Relaxed structures from a DFT study of BuPO3H2 adsorbed on hydroxylated monoclinic ZrO2(-111), with 4.5 bridging OH per nm²

They can include metastable forms and reference structures, such as a clean host or a free molecule. Learned potentials proposed many of the starting structures, and made any amorphous part.

A slab (C4H23O81PZr36), relaxed in r2SCAN+rVV10 with the first 45 atoms held:
145
Lattice="11.9703 0 0 -4.9808 11.1149 0 0 0 34" pbc="T T F"
H 0.136 2.003 5.001
H 6.455 5.707 5.001
H 0.808 9.414 5
H 7.439 2.711 5.131
H 1.79 6.416 5.131
H -3.862 10.115 5.135
O -0.314 2.757 5.399
O 6.005 6.461 5.4
O 0.357 10.167 5.4
O 7.946 3.331 5.665
O 2.297 7.037 5.664
O -3.355 10.739 5.665
O 10.665 0.424 6.316
O 5.014 4.129 6.315
O -0.636 7.834 6.316
O 4.149 0.677 6.63
O 8.146 0.699 6.563
Zr 9.684 2.355 6.648
O -1.501 4.382 6.631
O 2.496 4.404 6.561
Zr 4.033 6.059 6.648
O -3.155 8.109 6.562
O 4.819 8.087 6.63
Zr -1.617 9.764 6.647
Zr 3.741 2.632 7.046
Zr -1.91 6.337 7.046
Zr 4.411 10.042 7.046
Zr 6.226 0.108 7.101
Zr 0.575 3.813 7.1
Zr 6.894 7.518 7.101
O 1.75 2.014 7.175
O 8.07 5.719 7.178
O 2.42 9.424 7.178
Zr 0.501 0.4 7.405
Zr 6.821 4.106 7.405
Zr 1.17 7.811 7.405
O 5.89 2.14 7.743
O 0.24 5.845 7.743
O 6.559 9.55 7.743
O -0.659 2.231 8.026
O 5.661 5.936 8.027
O 0.011 9.641 8.027
O 8.57 3.07 8.241
O 2.919 6.775 8.241
O -2.731 10.48 8.24
O 3.794 3.02 8.982
O -1.858 6.698 8.994
O 4.475 10.427 8.984
O 6.677 0.189 9.307
O 1.03 3.906 9.319
O 7.358 7.597 9.326
O 0.24 0.312 9.544
O 6.568 4.026 9.545
O 0.909 7.72 9.543
Zr -0.089 5.735 9.847
Zr 5.548 2.039 9.852
Zr 6.232 9.441 9.855
O 4.248 0.462 10.031
O 4.918 7.88 10.011
O -1.401 4.165 10.054
Zr -0.268 2.335 10.165
Zr 6.039 6.042 10.176
Zr 0.387 9.745 10.162
Zr 8.623 3.54 10.274
Zr 2.971 7.269 10.25
Zr -2.682 10.96 10.255
O 9.752 1.724 10.432
O 4.092 5.449 10.412
O -1.571 9.129 10.395
Zr 8.423 0.155 10.559
Zr 2.787 3.867 10.591
Zr -2.874 7.567 10.593
O 1.794 1.871 10.862
O 8.11 5.553 10.907
O 2.449 9.292 10.868
O 7.308 1.986 11.072
O 1.658 5.708 11.12
O -4.003 9.402 11.117
O 4.532 2.923 11.428
O -1.098 6.605 11.451
O 5.206 10.303 11.451
O -0.2 2.799 12.194
O 6.112 6.562 12.199
O 0.417 10.148 12.187
O 3.33 7.402 12.388
O -2.316 11.059 12.392
O 8.985 3.614 12.498
O 8.096 0.055 12.663
O 2.438 3.741 12.696
O -3.215 7.453 12.694
Zr 1.55 1.76 13.014
Zr 7.838 5.467 13.024
Zr 2.169 9.191 13.015
O 0.242 0.177 13.243
O 6.6 3.85 13.203
Zr 7.698 2.019 13.306
Zr 2.142 5.801 13.31
O 0.943 7.582 13.332
Zr -3.565 9.486 13.335
Zr 4.573 3.255 13.412
Zr -1.065 6.973 13.394
Zr 5.243 10.728 13.393
O 5.711 1.412 13.549
O 4.181 5.262 13.69
Zr -1.237 3.6 13.772
O 0.194 5.189 13.826
Zr 4.958 7.306 13.762
O -1.482 8.913 13.814
Zr -0.699 10.955 13.767
O 6.478 8.915 13.86
O 9.748 1.574 13.959
O -2.347 5.455 14.111
O 3.976 9.216 14.112
O 3.298 1.761 14.155
O 0.461 2.516 14.726
O 6.585 6.171 14.782
O 1.08 10.041 14.755
O 3.064 6.849 15.029
O -2.691 10.548 15.019
H 1.615 10.692 15.225
H 1.842 0.191 15.411
O 7.482 2.158 15.443
H 0.922 3.046 15.383
H 5.784 4.75 15.369
H 2.613 7.594 15.441
H 7.095 6.418 15.562
O 5.538 3.826 15.671
O 10.156 3.497 15.96
H 10.031 2.551 16.113
H 9.294 3.923 16.265
P 6.852 3.188 16.384
H 5.352 0.644 16.665
O 7.788 4.289 16.77
H 4.186 1.916 16.976
C 5.011 1.356 17.427
H -1.383 10.08 17.5
C 6.15 2.312 17.78
H 2.481 0.247 17.944
H 6.975 1.774 18.257
C -1.643 10.781 18.296
H 5.811 3.07 18.492
C 4.508 0.577 18.637
H 0.352 11.101 19.049
H -1.966 10.204 19.163
H 4.216 1.284 19.421

A slab (C4H23O81PZr36), relaxed in r2SCAN+rVV10 with the first 45 atoms held:
145
Lattice="11.9703 0 0 -4.9808 11.1149 0 0 0 34" pbc="T T F"
H 0.136 2.003 5.001
H 6.455 5.707 5.001
H 0.808 9.414 5
H 7.439 2.711 5.131
H 1.79 6.416 5.131
H -3.862 10.115 5.135
O -0.314 2.757 5.399
O 6.005 6.461 5.4
O 0.357 10.167 5.4
O 7.946 3.331 5.665
O 2.297 7.037 5.664
O -3.355 10.739 5.665
O 10.665 0.424 6.316
O 5.014 4.129 6.315
O -0.636 7.834 6.316
O 4.149 0.677 6.63
O 8.146 0.699 6.563
Zr 9.684 2.355 6.648
O -1.501 4.382 6.631
O 2.496 4.404 6.561
Zr 4.033 6.059 6.648
O -3.155 8.109 6.562
O 4.819 8.087 6.63
Zr -1.617 9.764 6.647
Zr 3.741 2.632 7.046
Zr -1.91 6.337 7.046
Zr 4.411 10.042 7.046
Zr 6.226 0.108 7.101
Zr 0.575 3.813 7.1
Zr 6.894 7.518 7.101
O 1.75 2.014 7.175
O 8.07 5.719 7.178
O 2.42 9.424 7.178
Zr 0.501 0.4 7.405
Zr 6.821 4.106 7.405
Zr 1.17 7.811 7.405
O 5.89 2.14 7.743
O 0.24 5.845 7.743
O 6.559 9.55 7.743
O -0.659 2.231 8.026
O 5.661 5.936 8.027
O 0.011 9.641 8.027
O 8.57 3.07 8.241
O 2.919 6.775 8.241
O -2.731 10.48 8.24
O 3.798 3.017 8.989
O -1.851 6.735 8.992
O 4.47 10.424 8.983
O 6.682 0.197 9.306
O 1.031 3.898 9.328
O 7.363 7.605 9.32
O 0.246 0.313 9.546
O 6.562 4.023 9.546
O 0.91 7.725 9.542
Zr 5.559 2.034 9.846
Zr 6.238 9.433 9.839
Zr -0.113 5.751 9.886
O 4.239 0.467 10.002
O -1.41 4.168 10.009
O 4.919 7.874 10.011
Zr 0.398 9.74 10.131
Zr -0.28 2.342 10.167
Zr 6.043 6.051 10.167
Zr 8.618 3.56 10.26
Zr 2.972 7.255 10.257
Zr -2.68 10.971 10.265
O 9.739 1.732 10.415
O 4.097 5.426 10.42
O -1.545 9.153 10.452
Zr 8.427 0.163 10.572
Zr 2.77 3.861 10.586
Zr -2.838 7.554 10.615
O 1.773 1.874 10.892
O 8.094 5.591 10.892
O 2.458 9.283 10.863
O 7.302 1.994 11.102
O 1.66 5.699 11.105
O -3.996 9.397 11.115
O 5.214 10.309 11.425
O 4.53 2.864 11.455
O -1.127 6.585 11.479
O 0.499 10.325 12.132
O -0.231 2.823 12.196
O 6.089 6.535 12.199
O 8.991 3.673 12.394
O 3.352 7.372 12.391
O -2.357 11.097 12.437
O 8.102 0.047 12.678
O 2.441 3.746 12.699
O -3.176 7.476 12.746
Zr 1.515 1.79 13.044
Zr 7.822 5.488 13.022
Zr 2.231 9.178 13.009
O 0.902 7.628 13.146
O 6.574 3.884 13.229
O 0.255 0.183 13.327
Zr 7.78 2.095 13.314
Zr 2.071 5.795 13.309
Zr -3.588 9.487 13.295
Zr 4.584 3.275 13.392
Zr 5.247 10.674 13.363
Zr -1.048 7.062 13.542
Zr -0.566 11.002 13.656
O 9.833 1.53 13.781
Zr -1.346 3.561 13.773
O 0.165 5.195 13.779
O 4.165 5.225 13.806
Zr 4.964 7.248 13.787
O 6.443 8.885 13.759
O 5.859 1.515 13.857
O -1.544 9.135 13.851
O 3.327 1.719 14.134
O -2.366 5.451 14.148
O 3.977 9.182 14.135
O 6.687 6.266 14.745
O 1.077 9.978 14.704
O 0.367 2.584 14.772
O 8.616 3.121 15.04
O 2.889 6.848 15.005
H 1.582 10.532 15.307
H 0.86 3.142 15.383
H 7.208 6.706 15.432
H 2.376 7.547 15.43
O -3.339 10.136 15.433
H 8.123 3.836 15.46
H 9.201 5.989 15.637
O -0.725 7.23 15.646
H -4.036 10.636 15.869
H -2.804 9.58 16.163
O 8.971 6.561 16.428
P -1.694 7.417 16.808
H 0.334 5.338 17.022
O -2.112 8.817 17.142
H -1.235 4.612 17.335
H 1.585 3.249 17.772
C -0.427 5.194 17.798
H 0.006 2.474 17.937
C -0.963 6.567 18.212
C 0.756 3.07 18.463
H -0.158 7.197 18.602
C 0.163 4.388 18.947
H -1.72 6.484 18.996
H 1.144 2.47 19.288
H 0.936 4.98 19.448
H -0.613 4.195 19.695

A slab (C4H23O81PZr36), relaxed in r2SCAN+rVV10 with the first 45 atoms held:
145
Lattice="11.9703 0 0 -4.9808 11.1149 0 0 0 34" pbc="T T F"
H 0.136 2.003 5.001
H 6.455 5.707 5.001
H 0.808 9.414 5
H 7.439 2.711 5.131
H 1.79 6.416 5.131
H -3.862 10.115 5.135
O -0.314 2.757 5.399
O 6.005 6.461 5.4
O 0.357 10.167 5.4
O 7.946 3.331 5.665
O 2.297 7.037 5.664
O -3.355 10.739 5.665
O 10.665 0.424 6.316
O 5.014 4.129 6.315
O -0.636 7.834 6.316
O 4.149 0.677 6.63
O 8.146 0.699 6.563
Zr 9.684 2.355 6.648
O -1.501 4.382 6.631
O 2.496 4.404 6.561
Zr 4.033 6.059 6.648
O -3.155 8.109 6.562
O 4.819 8.087 6.63
Zr -1.617 9.764 6.647
Zr 3.741 2.632 7.046
Zr -1.91 6.337 7.046
Zr 4.411 10.042 7.046
Zr 6.226 0.108 7.101
Zr 0.575 3.813 7.1
Zr 6.894 7.518 7.101
O 1.75 2.014 7.175
O 8.07 5.719 7.178
O 2.42 9.424 7.178
Zr 0.501 0.4 7.405
Zr 6.821 4.106 7.405
Zr 1.17 7.811 7.405
O 5.89 2.14 7.743
O 0.24 5.845 7.743
O 6.559 9.55 7.743
O -0.659 2.231 8.026
O 5.661 5.936 8.027
O 0.011 9.641 8.027
O 8.57 3.07 8.241
O 2.919 6.775 8.241
O -2.731 10.48 8.24
O 3.789 2.999 8.987
O -1.852 6.726 8.996
O 4.47 10.415 8.983
O 6.673 0.196 9.305
O 1.029 3.89 9.328
O 7.367 7.608 9.325
O 0.253 0.308 9.548
O 6.562 4.022 9.544
O 0.907 7.728 9.545
Zr 5.556 2.03 9.837
Zr 6.239 9.435 9.845
Zr -0.106 5.746 9.872
O -1.401 4.164 10.029
O 4.92 7.881 10.019
O 4.238 0.465 10.058
Zr -0.282 2.329 10.165
Zr 6.042 6.048 10.16
Zr 2.968 7.263 10.247
Zr 0.402 9.747 10.168
Zr 8.618 3.555 10.254
Zr -2.68 10.949 10.291
O 9.734 1.729 10.386
O 4.082 5.43 10.402
O -1.551 9.143 10.456
Zr 8.425 0.162 10.566
Zr 2.765 3.868 10.579
Zr -2.843 7.556 10.617
O 1.78 1.847 10.917
O 8.106 5.585 10.892
O 2.47 9.283 10.854
O 7.29 1.988 11.095
O 1.648 5.711 11.103
O -4.001 9.393 11.148
O 4.542 2.907 11.43
O 5.243 10.361 11.418
O -1.11 6.574 11.484
O -0.245 2.752 12.205
O 6.068 6.49 12.167
O 0.506 10.253 12.172
O 8.963 3.607 12.37
O 3.32 7.373 12.383
O -2.373 11.052 12.537
O 8.106 0.046 12.664
O 2.416 3.775 12.668
O -3.14 7.466 12.738
Zr 7.81 5.483 13.01
Zr 2.191 9.181 13.012
Zr 1.493 1.77 13.06
Zr 7.795 2.085 13.298
O 6.591 3.907 13.315
Zr 2.089 5.801 13.308
O 0.901 7.574 13.27
Zr 4.582 3.334 13.352
Zr -3.645 9.415 13.379
Zr 5.235 10.653 13.368
Zr -1.053 6.872 13.522
O 0.29 0.124 13.556
O 6.386 8.843 13.575
Zr 4.447 0.053 13.749
O 9.838 1.502 13.773
O 5.841 1.571 13.787
Zr -1.375 3.493 13.791
O 0.166 5.17 13.837
O 4.162 5.25 13.785
Zr 4.937 7.256 13.764
O -1.404 9.112 13.852
O -2.362 5.35 14.047
O 3.301 1.864 14.1
O 3.968 9.187 14.138
O 6.705 6.384 14.716
O 1.127 10.008 14.664
O 0.378 2.612 14.782
H -1.126 8.938 14.766
O 8.663 3.078 15.031
O 2.962 6.845 15.017
H 7.236 7.123 15.075
H 0.872 3.271 15.281
H 8.22 3.834 15.432
H 2.49 7.576 15.432
O -3.576 8.566 15.421
H 1.413 10.279 15.539
O -1.382 7.337 15.701
O -1.116 11.039 15.782
H 3.411 0.745 15.996
P -2.51 8.07 16.436
H 7.727 5.505 16.568
H -1.574 10.054 16.665
H 9.392 5.116 16.991
O -1.961 9.264 17.258
C 8.469 5.569 17.369
H 6.824 3.304 17.485
C 8.73 7.033 17.706
H 8.477 2.815 17.839
H 7.81 7.532 18.029
C 7.613 3.348 18.241
H -2.541 7.106 18.545
C 7.961 4.791 18.579
H 7.078 5.299 18.983
H 7.259 2.806 19.12
H 8.717 4.817 19.37
